Relaxed crystal structures

Ni20Si12O (P-31m), no spin, relaxed in r2SCAN:
{"group": "P-31m", "cell": {"a": 6.669, "c": 9.381}, "sites": [["O", "1a", 0, 0, 0], ["Ni", "2c", "1/3", "2/3", 0], ["Ni", "4h", "1/3", "2/3", 0.2509], ["Ni", "2d", "1/3", "2/3", 0.5], ["Ni", "6k", 0.2671, 0, 0.1377], ["Ni", "6k", 0.7366, 0, 0.375], ["Si", "6k", 0.6085, 0, 0.1272], ["Si", "6k", 0.3874, 0, 0.3772]]}

Ni20Si12N (P-31m), no spin, relaxed in r2SCAN:
{"group": "P-31m", "cell": {"a": 6.677, "c": 9.342}, "sites": [["N", "1a", 0, 0, 0], ["Ni", "2c", "1/3", "2/3", 0], ["Ni", "4h", "1/3", "2/3", 0.2515], ["Ni", "2d", "1/3", "2/3", 0.5], ["Ni", "6k", 0.2456, 0, 0.118], ["Ni", "6k", 0.7342, 0, 0.3728], ["Si", "6k", 0.5959, 0, 0.1313], ["Si", "6k", 0.3847, 0, 0.3769]]}
